Relaxed point defects in CuTeBa2InO3 (P4/nmm)

Each is one defect in a periodic cell, named by the atoms that it adds and removes. Nearby atoms may have rearranged, and its site needn't be the most stable one. Unless it was free, the lattice is the bulk crystal's, which may come from another functional.

O in place of one Ba atom (Ba19Cu10In10O31Te10, charge -2), relaxed in r2SCAN:
80
Lattice="-4.2704 -8.5407 0 -8.5407 4.2704 0 4.2704 0 -17.1947" pbc="T T T"
Cu 1.423 -5.303 -17.153
Cu -3.26 -5.17 -17.151
Cu -5.49 -3.237 -17.188
Cu -1.32 -3.003 -17.189
Cu -3.094 -0.981 -17.188
Cu -1.227 -7.677 -17.146
Te 0.96 -3.134 -15.693
Te -7.577 -3.173 -15.623
Te -3.354 -3.101 -15.575
Te -3.312 1.138 -15.637
Te 0.924 1.139 -15.637
Ba -1.154 -5.289 -13.853
Ba -1.143 -1.013 -13.868
Ba -5.433 3.253 -13.85
Ba -5.42 -5.294 -13.838
Ba -5.438 -0.995 -13.836
O -1.127 -7.427 -12.171
O -7.548 -5.292 -12.164
O -3.27 -5.294 -12.154
O -5.41 -3.15 -12.175
O -1.135 -3.154 -12.182
O -7.554 -1.027 -12.162
O -3.274 -1.017 -12.178
O 0.994 -1.028 -12.181
O -5.4 1.12 -12.151
O -1.128 1.109 -12.189
In -3.267 -7.432 -11.83
In -7.535 -3.162 -11.786
In -3.272 -3.155 -11.833
In 1.002 -3.159 -11.827
In -3.26 1.113 -11.819
Ba -5.392 -5.299 -9.968
Ba -1.099 -5.298 -9.998
Ba -5.373 -1.038 -9.972
Ba -1.119 -1.041 -9.99
Ba -5.396 3.245 -9.98
O -3.256 -7.471 -9.753
O -3.279 -3.133 -9.756
O -7.552 1.103 -9.755
O -7.514 -3.164 -9.701
O -3.202 1.116 -9.744
O -5.252 -5.353 -7.464
O -1.135 -5.202 -7.506
O -1.093 -1.137 -7.458
O -5.249 -0.895 -7.468
O -5.472 3.082 -7.483
Ba -7.472 1.116 -7.161
Ba -3.27 -7.422 -7.137
Ba -3.188 -3.223 -7.142
Ba -3.217 1.067 -7.13
Ba -7.452 -3.185 -6.982
In -9.58 -1.062 -5.404
In -1.086 -1.089 -5.354
In -5.324 -1.035 -5.358
In -5.337 3.226 -5.382
O -7.488 -5.435 -5.329
In -5.356 -5.293 -5.322
O -9.741 -3.193 -5.304
O -5.205 -3.151 -5.306
O -7.463 -0.914 -5.279
O -1.033 1.039 -5.161
O -3.165 -5.328 -5.107
O -1.107 -3.199 -4.955
O -7.485 3.178 -4.992
O -3.194 -1.027 -4.934
O -5.299 1.095 -4.931
Ba -3.197 -7.425 -3.405
Ba -3.313 -3.281 -3.352
Ba -7.448 1.026 -3.369
Ba -3.081 1.206 -3.351
O -5.212 -5.509 -3.058
Te -9.518 -5.271 -1.6
Te -9.439 -1.178 -1.61
Te -1.009 -1.132 -1.552
Te -5.287 -1.024 -1.58
Te -5.212 -5.345 -1.068
Cu -9.689 0.928 -0.052
Cu -5.532 1.128 -0.091
Cu -3.149 -0.962 -0.046
Cu -7.351 3.256 -0.049

O in place of one Ba atom (Ba19Cu10In10O31Te10, charge -4), loosely relaxed in r2SCAN:
80
Lattice="-4.2704 -8.5407 0 -8.5407 4.2704 0 4.2704 0 -17.1947" pbc="T T T"
Cu 0.966 -5.219 -17.171
Cu -3.282 -0.881 -17.179
Cu 1.005 -0.917 -17.18
Cu -5.299 0.906 -17.164
Cu -1.061 0.893 -17.178
Cu -3.289 3.37 -17.155
Cu -1.004 -7.625 -17.143
Cu -3.316 -5.151 -17.146
Cu -5.313 -3.355 -17.13
Cu -1.072 -3.356 -17.126
Te -7.443 -3.09 -15.566
Te -3.203 -3.061 -15.581
Te 1.086 -3.098 -15.623
Te -3.18 1.197 -15.603
Te 1.077 1.174 -15.624
Ba -1.079 -5.234 -13.887
Ba -1.058 -0.979 -13.853
Ba -5.374 3.252 -13.856
Ba -5.304 -5.289 -13.804
Ba -5.309 -0.946 -13.818
O -1.097 -7.403 -12.319
O -7.485 -5.301 -12.293
O -5.317 -3.124 -12.251
O -1.07 -3.119 -12.256
O -7.481 -0.996 -12.249
O -3.18 -0.966 -12.184
O 1.058 -1.019 -12.17
O -1.048 1.112 -12.175
O -3.166 -5.269 -12.148
O -5.35 1.142 -12.117
In -7.484 -3.161 -12.004
In -3.208 -7.397 -11.787
In -3.186 -3.134 -11.837
In 1.059 -3.15 -11.785
In -3.198 1.144 -11.749
Ba -0.971 -5.435 -10
Ba -1.031 -0.992 -9.995
O -7.56 -3.143 -9.949
Ba -5.267 3.311 -9.939
O -3.187 -2.983 -9.789
Ba -5.46 -1.247 -9.847
O -3.02 -7.557 -9.742
O -7.676 1.051 -9.731
O -3.15 1.304 -9.703
Ba -5.564 -5.012 -9.631
O -5.31 -6.186 -7.491
O -1.268 -5.304 -7.531
O -1.025 -1.15 -7.471
O -5.38 -0.43 -7.539
O -5.609 3.073 -7.488
O -5.381 -3.344 -7.3
Ba -2.835 -3.219 -7.278
Ba -3.216 -7.555 -7.136
Ba -7.407 1.1 -7.113
Ba -3.256 1.004 -7.048
In -5.526 -1.688 -5.905
In -5.466 -4.967 -5.827
In -9.58 -1.194 -5.488
In -1.11 -1.14 -5.363
In -5.312 3.237 -5.44
O -3.267 -5.329 -5.165
O -3.327 -1.297 -5.227
O -7.454 -5.377 -5.063
O -7.475 -1.138 -5.077
O -1.023 -3.295 -5.008
O -7.515 3.178 -4.987
O -9.75 -3.237 -4.902
O -1.203 0.877 -4.869
O -5.36 1.197 -4.934
O -5.397 -3.288 -4.512
Ba -3.318 0.95 -3.46
Ba -3.383 -7.457 -3.423
Ba -3.198 -3.319 -3.375
Ba -7.411 0.972 -3.436
Ba -7.581 -3.291 -3.339
Te -5.444 -5.457 -1.45
Te -9.691 -5.439 -1.472
Te -9.682 -1.2 -1.477
Te -5.399 -1.219 -1.476
Te -1.122 -1.201 -1.486

O in place of one Cu atom (Ba20Cu9In10O31Te10, charge -1), relaxed in r2SCAN:
80
Lattice="-4.2704 -8.5407 0 -8.5407 4.2704 0 4.2704 0 -17.1947" pbc="T T T"
Cu 0.904 -1.11 -17.191
Te -3.15 -3.206 -16.192
Te -7.371 -3.173 -15.656
Te 1.123 1.035 -15.678
Te -3.105 1.114 -15.667
Te 1.216 -3.228 -15.648
O -3.228 -3.207 -14.151
Ba -5.228 -5.264 -13.894
Ba -1.108 -5.273 -13.894
Ba -1.11 -1.161 -13.903
Ba -5.227 -1.134 -13.877
Ba -5.294 3.226 -13.903
O -1.093 -7.46 -12.21
O -7.445 -5.321 -12.212
O -7.46 -1.062 -12.216
O 1.068 -1.082 -12.223
O -5.315 1.064 -12.21
O -1.069 1.061 -12.236
O -3.202 -5.372 -12.07
O -5.368 -3.191 -12.054
O -1.029 -3.211 -12.092
O -3.18 -1.034 -12.07
In -7.505 -3.187 -11.857
In -3.197 -3.206 -11.874
In 1.1 -3.21 -11.85
In -3.221 -7.501 -11.848
In -3.187 1.097 -11.846
Ba -5.358 -5.319 -10.085
Ba -1.098 -5.332 -10.079
Ba -5.338 -1.069 -10.084
Ba -1.086 -1.086 -10.078
Ba -5.353 3.21 -10.052
O -3.232 -7.555 -9.755
O -7.582 -3.202 -9.758
O -3.191 -3.202 -9.761
O -7.418 1.063 -9.755
O -3.212 1.151 -9.752
O -5.396 -5.316 -7.501
O -1.143 -5.349 -7.491
O -5.387 -1.083 -7.509
O -1.141 -1.063 -7.504
O -5.404 3.2 -7.475
Ba -3.258 -7.48 -7.203
Ba -7.551 -3.199 -7.198
Ba -3.257 -3.208 -7.21
Ba -7.522 1.065 -7.199
Ba -3.262 1.078 -7.201
In -5.413 -5.332 -5.413
In -9.689 -1.064 -5.399
In -5.413 -1.079 -5.422
In -1.15 -1.063 -5.419
In -5.42 3.194 -5.38
O -7.549 -5.343 -5.068
O -3.285 -5.338 -5.063
O -9.698 -3.205 -5.074
O -5.429 -3.204 -5.064
O -1.155 -3.195 -5.094
O -7.55 -1.072 -5.076
O -3.281 -1.063 -5.064
O -5.429 1.052 -5.09
O -1.157 1.073 -5.08
O -7.561 3.202 -5.075
Ba -3.304 -7.478 -3.352
Ba -7.589 -3.21 -3.359
Ba -3.289 -3.197 -3.366
Ba -7.584 1.068 -3.355
Ba -3.317 1.067 -3.363
Te -9.778 -5.345 -1.606
Te -5.46 -5.344 -1.572
Te -9.76 -1.065 -1.603
Te -5.46 -1.09 -1.562
Te -1.203 -1.043 -1.546
Cu -7.686 -5.509 -0.107
Cu -7.676 -0.891 -0.083
Cu -9.454 1.067 -0.076
Cu -5.233 1.075 -0.072
Cu -5.167 -7.444 -0.002
Cu -3.336 -5.349 -0.019
Cu -5.071 -3.237 -0.003
Cu -7.621 3.263 0.001

O in place of one Cu atom (Ba20Cu9In10O31Te10, charge -3), loosely relaxed in r2SCAN:
80
Lattice="-4.2704 -8.5407 0 -8.5407 4.2704 0 4.2704 0 -17.1947" pbc="T T T"
Cu -3.208 -5.366 -17.161
Cu 1.185 -1.221 -17.17
Cu -1.212 1.052 -17.165
Cu -1.075 -7.337 -17.119
Cu -1.107 -3.211 -17.067
Cu -5.335 1.343 -17.071
Cu -3.197 3.06 -17.131
Cu 0.814 -5.458 -16.935
Cu -2.912 -1.145 -16.917
Te 1.018 0.988 -15.645
Te -7.539 -3.366 -15.5
Te -3.164 -3.332 -15.458
Te 1.018 -3.215 -15.48
Te -3.192 1.059 -15.429
Ba -5.355 -1.144 -13.977
Ba -5.316 -5.373 -13.819
Ba -1.072 -5.424 -13.82
Ba -1.073 -1.113 -13.798
Ba -5.393 3.156 -13.795
O -7.472 -1.117 -12.157
O -1.09 -7.53 -12.08
O -7.479 -5.377 -12.083
O -3.205 -5.395 -12.103
O -1.061 -3.253 -12.076
O -5.34 -3.248 -12.138
O -3.211 -1.111 -12.135
O 1.051 -1.104 -12.055
O -5.347 1.016 -12.147
O -1.063 1.026 -12.09
In 1.07 -3.26 -11.81
In -7.478 -3.243 -11.827
In -3.203 -3.249 -11.834
In -3.213 1.024 -11.841
In -3.211 -7.513 -11.748
Ba -5.366 -5.362 -10.003
Ba -1.059 -5.372 -10.034
Ba -5.317 -1.117 -10.036
Ba -1.087 -1.087 -9.997
Ba -5.334 3.124 -10.001
O -3.212 -7.489 -9.668
O -7.462 -3.21 -9.729
O -3.216 -3.242 -9.734
O -7.434 0.998 -9.716
O -3.218 1.012 -9.747
O -5.562 -5.339 -7.464
O -1.049 -5.318 -7.532
O -5.123 -1.116 -7.473
O -1.065 -0.9 -7.458
O -5.334 2.976 -7.465
Ba -3.207 1.047 -7.166
Ba -3.234 -7.486 -7.103
Ba -7.473 -3.246 -7.133
Ba -3.183 -3.187 -7.135
Ba -7.437 1.034 -7.121
In -9.598 -1.078 -5.463
In -5.404 -5.322 -5.356
In -5.26 -1.116 -5.363
In -5.355 3.121 -5.354
O -3.295 -5.332 -5.3
O -9.616 -3.311 -5.306
O -1.042 -3.114 -5.272
O -7.365 -1.095 -5.284
In -1.041 -1.011 -5.346
O -5.346 1.013 -4.961
O -1.055 1.094 -4.95
O -7.466 3.202 -4.961
O -7.506 -5.326 -4.918
O -5.328 -3.219 -4.945
O -3.163 -1.09 -4.925
O -9.61 -1.087 -3.45
Ba -3.003 -7.291 -3.298
Ba -2.986 -3.387 -3.308
Ba -7.651 -3.019 -3.308
Ba -7.637 0.881 -3.296
Ba -3.222 1.076 -3.274
Te -9.627 -5.324 -1.47
Te -5.341 -5.26 -1.536
Te -5.281 -1.12 -1.486
Te -0.997 -0.962 -1.54
Te -9.592 -1.087 -0.64

O in place of one In atom (Ba20Cu10In9O31Te10, charge -3), loosely relaxed in r2SCAN:
80
Lattice="-4.2704 -8.5407 0 -8.5407 4.2704 0 4.2704 0 -17.1947" pbc="T T T"
Cu -0.906 -3.207 -17.163
Cu -3.314 -1.123 -17.151
Cu 1.007 -0.923 -17.167
Cu -1.051 1.095 -17.157
Te -7.425 -3.182 -16.281
Te -3.069 -3.254 -15.628
Te 1.193 -3.086 -15.623
Te -3.182 0.999 -15.601
Te 1.051 1.148 -15.581
O -7.458 -3.201 -14.317
Ba -1.027 -1.069 -13.796
Ba -0.861 -5.508 -13.677
Ba -5.479 -5.147 -13.673
Ba -5.49 -1.228 -13.685
Ba -5.116 3.378 -13.679
O -1.054 -3.191 -12.197
O -3.161 -1.053 -12.203
O 1.088 -1.078 -12.189
O -1.03 1.062 -12.209
O -3.177 -5.333 -12.096
O -5.312 1.067 -12.095
O -1.216 -7.477 -12.023
O -5.143 -3.185 -12.028
O -7.455 -0.896 -12.023
O -3.167 3.036 -12.015
In -3.258 -7.451 -11.737
In -3.101 -3.218 -11.738
In 1.112 -3.125 -11.738
In -3.196 0.992 -11.74
Ba -0.819 -5.537 -10.088
Ba -5.557 -5.13 -10.09
Ba -5.523 -1.293 -10.096
Ba -5.124 3.44 -10.092
Ba -1.053 -1.065 -9.981
O -3.246 -7.625 -9.646
O -3.137 -3.049 -9.647
O -3.033 1.012 -9.647
O -7.607 1.111 -9.646
O -7.461 -3.204 -9.458
O -1.142 -5.38 -7.416
O -5.293 -5.312 -7.416
O -1.067 -1.085 -7.401
O -5.371 -1.009 -7.429
O -5.316 3.149 -7.413
Ba -3.24 -7.442 -7.193
Ba -3.182 -3.243 -7.195
Ba -3.25 1.034 -7.197
Ba -7.449 1.098 -7.193
Ba -7.491 -3.21 -7.042
In -5.356 -1.069 -5.361
In -5.353 -5.345 -5.346
In -9.635 -1.075 -5.345
In -1.086 -1.079 -5.339
In -5.354 3.193 -5.341
O -7.483 -5.348 -4.966
O -9.638 -3.215 -4.96
O -5.362 -3.198 -4.981
O -1.092 -3.214 -4.989
O -7.496 -1.069 -4.98
O -3.225 -1.081 -4.995
O -5.355 1.058 -4.961
O -1.089 1.058 -4.996
O -7.489 3.195 -4.98
O -3.226 -5.351 -4.946
Ba -3.241 -7.489 -3.315
Ba -7.493 -3.202 -3.309
Ba -3.256 -3.214 -3.328
Ba -7.492 1.048 -3.33
Ba -3.225 1.046 -3.328
Te -9.641 -5.367 -1.609
Te -5.403 -5.332 -1.585
Te -9.634 -1.078 -1.616
Te -1.143 -1.128 -1.6
Te -5.39 -1.067 -1.519
Cu -5.591 -7.53 -0.095
Cu -3.252 -5.029 -0.085
Cu -9.28 -3.234 -0.08
Cu -7.54 2.923 -0.077
Cu -7.56 -5.342 -0.01
Cu -9.511 0.99 -0.002

Te in place of one Ba atom (Ba19Cu10In10O30Te11, charge +2), loosely relaxed in r2SCAN:
80
Lattice="-4.2704 -8.5407 0 -8.5407 4.2704 0 4.2704 0 -17.1947" pbc="T T T"
Cu -5.357 -3.264 -17.192
Te -7.477 -3.187 -15.691
Te -3.204 -3.206 -15.709
Te 1.071 -3.215 -15.691
Te 1.054 1.042 -15.711
Te -3.182 1.083 -15.722
Ba -5.331 -5.341 -13.89
Ba -1.082 -5.33 -13.892
Ba -5.322 -1.064 -13.895
Ba -1.071 -1.069 -13.879
Ba -5.338 3.196 -13.903
O -1.076 -7.477 -12.176
O -7.472 -5.344 -12.165
O -3.206 -5.34 -12.151
O -5.333 -3.201 -12.165
O -1.066 -3.206 -12.15
O -7.474 -1.062 -12.164
O 1.069 -1.068 -12.154
O -5.338 1.067 -12.169
O -1.072 1.068 -12.151
O -3.204 -1.07 -12.143
In -7.476 -3.204 -11.89
In -3.208 -7.475 -11.836
In -3.201 -3.205 -11.836
In 1.07 -3.201 -11.834
In -3.206 1.065 -11.835
Ba -5.34 -5.328 -10.076
Ba -1.069 -5.346 -10.078
Ba -5.351 -1.067 -10.074
Ba -1.068 -1.066 -10.077
Ba -5.332 3.203 -10.078
O -7.481 -3.202 -9.799
O -3.208 -7.46 -9.731
O -3.195 -3.217 -9.731
O -7.452 1.074 -9.73
O -3.227 1.063 -9.731
O -0.985 -5.414 -7.39
O -5.43 -5.256 -7.389
O -5.411 -1.15 -7.381
O -1.07 -1.066 -7.435
O -5.271 3.296 -7.38
Ba -7.478 -3.201 -7.33
Ba -3.231 -7.485 -7.22
Ba -3.177 -3.187 -7.219
Ba -3.2 1.043 -7.222
Ba -7.482 1.096 -7.22
In -5.32 -5.364 -5.319
In -1.069 -1.063 -5.34
In -9.63 -1.031 -5.319
In -5.301 -1.047 -5.308
In -5.375 3.191 -5.307
O -3.204 -5.334 -5.028
O -0.934 -3.214 -5.031
O -3.212 -1.194 -5.015
O -5.339 1.072 -5.031
O -1.203 1.088 -5.034
O -7.465 3.339 -5.017
O -7.493 -5.015 -4.762
O -9.293 -3.174 -4.76
O -5.651 -3.222 -4.762
O -7.454 -1.383 -4.765
Te -7.472 -3.198 -3.814
Ba -3.266 -7.47 -3.204
Ba -3.149 -3.201 -3.201
Ba -3.195 1.026 -3.201
Ba -7.476 1.12 -3.205
Te -9.538 -5.276 -1.665
Te -5.407 -1.102 -1.654
Te -5.37 -5.245 -1.6
Te -9.564 -1.17 -1.62
Te -1.07 -1.073 -1.449
Cu -3.186 -5.322 -0.089
Cu -3.338 -1.094 -0.052
Cu -5.314 1.1 -0.112
Cu -5.33 -7.339 -0.031
Cu -7.47 -5.37 -0.02
Cu -5.329 -3.127 -0.004
Cu -7.483 -1.05 -0.02
Cu -9.613 0.902 -0.032
Cu -7.323 3.217 -0.048

Te in place of one Ba atom (Ba19Cu10In10O30Te11, charge -2), loosely relaxed in r2SCAN:
80
Lattice="-4.2704 -8.5407 0 -8.5407 4.2704 0 4.2704 0 -17.1947" pbc="T T T"
Cu -3.16 -5.275 -17.169
Cu -5.396 -3.29 -17.159
Cu -1.158 -3.273 -17.17
Cu -3.17 -1.039 -17.161
Cu 1.073 -0.962 -17.175
Cu -5.354 0.934 -17.173
Cu -3.114 3.265 -17.165
Cu -1.132 -7.457 -17.15
Te 1.039 -3.169 -15.662
Te -7.506 -3.16 -15.616
Te -3.256 -3.173 -15.596
Te -3.211 1.1 -15.628
Te 1.033 1.12 -15.598
Ba -1.077 -5.298 -13.875
Ba -1.067 -1.062 -13.875
Ba -5.34 3.184 -13.876
Ba -5.366 -5.31 -13.824
Ba -5.367 -1.037 -13.847
O -1.072 -7.478 -12.339
O -3.216 -1.061 -12.254
O -3.203 -5.322 -12.154
O -1.072 -3.18 -12.208
O -7.48 -1.058 -12.215
O 1.081 -1.093 -12.214
O -1.042 1.062 -12.215
O -7.465 -5.322 -12.083
O -5.384 -3.196 -12.082
O -5.327 1.076 -12.149
In -3.153 -7.51 -11.878
In -7.518 -3.178 -11.831
In -3.216 -3.168 -11.833
In 1.072 -3.208 -11.817
In -3.195 1.062 -11.823
Ba -5.111 -5.585 -10.056
Ba -1.133 -5.19 -9.968
Ba -1.062 -1.086 -9.989
Ba -5.294 -1.049 -9.924
Ba -5.352 3.228 -9.922
O -3.167 -7.549 -9.785
O -3.127 -3.086 -9.76
O -8.084 -2.914 -9.805
O -3.093 0.913 -9.762
O -7.537 1.045 -9.745
Te -6.97 -3.718 -8.224
O -1.399 -5.111 -7.462
O -1.063 -1.001 -7.452
O -5.117 -0.633 -7.457
O -5.034 -5.504 -7.416
O -5.756 3.006 -7.447
Ba -3.27 -3.209 -7.151
Ba -3.146 1.124 -7.167
Ba -3.147 -7.501 -7.135
Ba -7.472 1.038 -7.141
In -5.365 -1.068 -5.455
In -5.322 -5.319 -5.366
In -9.588 -1.103 -5.446
In -1.06 -1.068 -5.368
In -5.304 3.217 -5.441
O -7.455 -5.429 -4.971
O -9.691 -3.216 -4.978
O -5.237 -3.178 -4.972
O -1.06 -3.204 -5
O -3.195 -1.074 -4.994
O -7.48 -0.982 -4.984
O -1.059 1.069 -4.971
O -3.189 -5.349 -4.888
O -5.336 1.084 -4.921
O -7.485 3.206 -4.931
Ba -7.46 -3.207 -3.518
Ba -3.209 -7.495 -3.308
Ba -3.151 -3.214 -3.328
Ba -3.207 1.02 -3.337
Ba -7.456 1.08 -3.325
Te -9.551 -5.368 -1.514
Te -5.33 -5.354 -1.527
Te -9.558 -1.149 -1.514
Te -5.336 -1.129 -1.503
Te -1.036 -1.102 -1.433
Cu -3.178 -5.3 -0.02
Cu -5.36 1.007 -0.005

Te in place of one Ba atom (Ba19Cu10In10O30Te11, charge -4), loosely relaxed in r2SCAN:
80
Lattice="-4.2704 -8.5407 0 -8.5407 4.2704 0 4.2704 0 -17.1947" pbc="T T T"
Cu -0.911 -7.423 -17.155
Cu -3.411 -5.272 -17.085
Cu -5.19 -3.285 -17.091
Cu -0.906 -3.214 -17.111
Cu 0.794 -1.057 -17.141
Cu -3.275 -0.916 -17.065
Cu -1.042 0.796 -17.06
Cu 0.784 -5.291 -17.047
Cu -5.216 1.155 -17.001
Cu -3.55 3.214 -16.984
Te 1.144 1.075 -15.579
Te -7.43 -3.178 -15.492
Te -3.098 -3.15 -15.538
Te 1.114 -3.147 -15.473
Te -3.158 1.106 -15.398
Ba -5.27 -5.302 -13.871
Ba -1.045 -5.326 -13.812
Ba -5.31 -1.05 -13.846
Ba -1.025 -1.042 -13.823
Ba -5.31 3.234 -13.786
O -5.306 -3.186 -12.192
O -1.058 -3.192 -12.151
O -7.442 -1.056 -12.166
O -1.025 1.1 -12.209
O -1.047 -7.451 -12.109
O -7.434 -5.309 -12.138
O -3.182 -5.33 -12.1
O 1.086 -1.064 -12.135
O -3.177 -1.046 -12.146
O -5.312 1.087 -12.081
In -3.163 1.092 -11.853
In -3.181 -7.471 -11.82
In -7.443 -3.182 -11.824
In -3.182 -3.184 -11.837
In 1.084 -3.197 -11.83
Ba -5.308 -5.331 -10.036
Ba -5.295 -1.065 -9.995
Ba -1.081 -1.085 -9.997
Ba -1.018 -5.318 -9.921
Ba -5.336 3.223 -9.925
O -3.242 -7.565 -9.753
O -3.216 -3.115 -9.766
O -7.534 1.041 -9.764
O -3.034 1.082 -9.779
O -7.36 -3.162 -9.743
O -5.361 2.578 -7.559
O -5.047 -5.32 -7.53
O -1.118 -4.815 -7.514
O -5.092 -1.096 -7.487
O -1.112 -1.064 -7.409
Ba -3.486 -7.515 -7.192
Ba -3.259 0.946 -7.184
Ba -7.132 -3.223 -7.115
Ba -3.107 -3.197 -7.134
Ba -7.524 1.148 -7.133
O -9.629 -3.263 -6.637
O -7.333 -5.576 -5.592
In -9.525 -5.19 -5.567
In -9.528 -1.348 -5.55
O -7.385 -0.868 -5.505
In -5.265 -5.356 -5.404
In -5.301 -1.058 -5.364
In -1.083 -1.078 -5.274
O -5.076 -3.224 -5.214
O -3.135 -5.511 -4.958
O -7.461 3.262 -5.023
O -1.113 -3.187 -4.909
O -3.201 -1.004 -4.859
O -1.058 1.045 -4.901
O -5.352 1.093 -4.916
Te -8.559 -3.298 -3.601
Ba -7.529 0.941 -3.419
Ba -3.315 1.275 -3.386
Ba -3.24 -3.28 -3.34
Ba -3.27 -7.523 -3.164
Te -5.532 -1.193 -1.52
Te -5.537 -5.29 -1.43
Te -1.275 -1.066 -1.424
Te -9.901 -5.528 -1.171
Te -9.787 -1.01 -1.185

Te in place of one Ba atom (Ba19Cu10In10O30Te11, charge +1, atomic moments summing to 0.7 μB), loosely relaxed in r2SCAN:
80
Lattice="-4.2704 -8.5407 0 -8.5407 4.2704 0 4.2704 0 -17.1947" pbc="T T T"
Cu -3.213 -5.368 -17.175
Cu -5.352 -3.233 -17.156
Cu -1.071 -3.114 -17.176
Cu -3.186 -1.064 -17.181
Te -7.481 -3.195 -15.655
Te -3.205 -3.21 -15.66
Te 1.062 -3.224 -15.663
Te 1.052 1.041 -15.68
Te -3.19 1.075 -15.693
Ba -5.335 -5.345 -13.89
Ba -1.08 -5.341 -13.89
Ba -5.327 -1.065 -13.895
Ba -1.076 -1.075 -13.881
Ba -5.342 3.193 -13.905
O -1.078 -7.48 -12.172
O -7.474 -5.346 -12.164
O -5.334 -3.202 -12.165
O -1.068 -3.208 -12.15
O -7.475 -1.064 -12.16
O 1.067 -1.069 -12.151
O -5.339 1.067 -12.165
O -3.207 -5.342 -12.147
O -3.206 -1.069 -12.141
O -1.071 1.066 -12.149
In -7.477 -3.205 -11.895
In -3.208 -7.476 -11.839
In -3.203 -3.205 -11.841
In 1.068 -3.203 -11.841
In -3.206 1.066 -11.838
Ba -5.345 -5.328 -10.08
Ba -1.065 -5.349 -10.082
Ba -5.35 -1.074 -10.078
Ba -1.069 -1.07 -10.089
Ba -5.33 3.207 -10.079
O -7.479 -3.207 -9.802
O -3.212 -7.461 -9.733
O -3.19 -3.22 -9.734
O -7.451 1.077 -9.735
O -3.228 1.059 -9.732
O -1.068 -1.069 -7.473
O -0.975 -5.411 -7.423
O -5.435 -5.263 -7.423
O -5.395 -1.16 -7.416
O -5.279 3.304 -7.415
Ba -7.476 -3.201 -7.341
Ba -3.237 -7.492 -7.22
Ba -3.17 -3.178 -7.22
Ba -3.189 1.037 -7.22
Ba -7.49 1.105 -7.221
In -1.067 -1.064 -5.361
In -5.32 -5.367 -5.34
In -9.625 -1.031 -5.338
In -5.298 -1.045 -5.328
In -5.375 3.192 -5.328
O -3.202 -5.335 -5.051
O -0.937 -3.211 -5.052
O -5.337 1.073 -5.071
O -1.196 1.084 -5.054
O -3.206 -1.191 -5.025
O -7.468 3.335 -5.023
O -7.489 -5.034 -4.775
O -9.294 -3.179 -4.791
O -5.647 -3.219 -4.792
O -7.453 -1.363 -4.778
Te -7.47 -3.199 -3.858
Ba -3.249 -7.454 -3.224
Ba -3.162 -3.208 -3.222
Ba -3.205 1.043 -3.229
Ba -7.464 1.107 -3.23
Te -9.532 -5.27 -1.625
Te -5.379 -5.239 -1.563
Te -9.561 -1.152 -1.58
Te -5.397 -1.085 -1.619
Te -1.06 -1.063 -1.418
Cu -3.201 -5.343 -0.052
Cu -5.319 1.107 -0.085
Cu -5.334 -7.336 -0.002
Cu -3.333 -1.104 -0.017
Cu -9.633 0.921 -0.01
Cu -7.315 3.214 -0.009

Te in place of one Ba atom (Ba19Cu10In10O30Te11, charge -3, atomic moments summing to 0.6 μB), relaxed in r2SCAN:
80
Lattice="-4.2704 -8.5407 0 -8.5407 4.2704 0 4.2704 0 -17.1947" pbc="T T T"
Cu 0.818 -1.085 -17.15
Cu -0.883 -7.442 -17.135
Cu 0.822 -5.301 -17.082
Cu -5.159 -3.184 -17.078
Cu -0.893 -3.208 -17.125
Cu -3.354 -1.006 -17.118
Cu -0.899 0.861 -17.07
Cu -5.218 1.111 -17.074
Cu -3.425 -5.33 -17.043
Cu -3.603 3.239 -16.982
Te -3.075 -3.168 -15.553
Te 1.201 1.049 -15.553
Te -7.387 -3.174 -15.498
Te 1.151 -3.165 -15.514
Te -3.111 1.087 -15.523
Ba -5.26 -5.32 -13.862
Ba -1.016 -5.323 -13.827
Ba -5.278 -1.046 -13.849
Ba -1.005 -1.047 -13.833
Ba -5.268 3.208 -13.803
O -5.297 -3.188 -12.188
O -7.422 -1.057 -12.158
O 1.113 -1.069 -12.155
O -3.152 -1.042 -12.175
O -1.006 1.088 -12.186
O -1.025 -7.46 -12.148
O -7.412 -5.325 -12.147
O -3.161 -5.325 -12.094
O -1.039 -3.192 -12.146
O -5.29 1.075 -12.103
In -3.154 -7.474 -11.831
In -7.433 -3.193 -11.829
In -3.172 -3.175 -11.845
In 1.105 -3.197 -11.838
In -3.146 1.082 -11.838
Ba -5.294 -5.331 -10.033
Ba -1.017 -5.299 -9.988
Ba -5.314 -1.072 -10.007
Ba -1.058 -1.084 -10.001
Ba -5.341 3.196 -9.972
O -3.16 -7.564 -9.761
O -3.216 -3.07 -9.774
O -7.483 1.056 -9.766
O -3.06 1.074 -9.763
O -7.386 -3.175 -9.743
O -1.123 -4.836 -7.562
O -4.951 -5.322 -7.548
O -5.274 -1.028 -7.458
O -5.468 2.768 -7.535
O -1.109 -1.055 -7.421
Ba -3.406 -7.535 -7.21
Ba -3.152 -3.175 -7.176
Ba -3.303 0.934 -7.189
Ba -7.274 -3.185 -7.115
Ba -7.494 1.101 -7.139
O -9.672 -3.159 -6.182
O -7.359 -5.52 -5.739
In -5.293 -5.347 -5.459
In -9.614 -1.139 -5.531
In -5.287 3.3 -5.49
In -5.369 -1.075 -5.33
In -1.102 -1.073 -5.301
O -7.499 -0.936 -5.288
O -5.159 -3.215 -5.237
O -7.499 3.231 -4.983
O -3.157 -5.444 -4.912
O -1.145 -3.204 -4.928
O -3.226 -1.012 -4.923
O -5.379 1.069 -4.934
O -1.073 1.07 -4.942
Ba -7.55 0.991 -3.365
Ba -3.307 1.244 -3.379
Te -8.384 -3.762 -3.34
Ba -3.311 -3.243 -3.334
Ba -3.244 -7.498 -3.244
Te -5.529 -1.151 -1.513
Te -1.273 -1.049 -1.467
Te -5.527 -5.32 -1.396
Te -9.794 -1.014 -1.319
Te -9.912 -5.454 -1.144
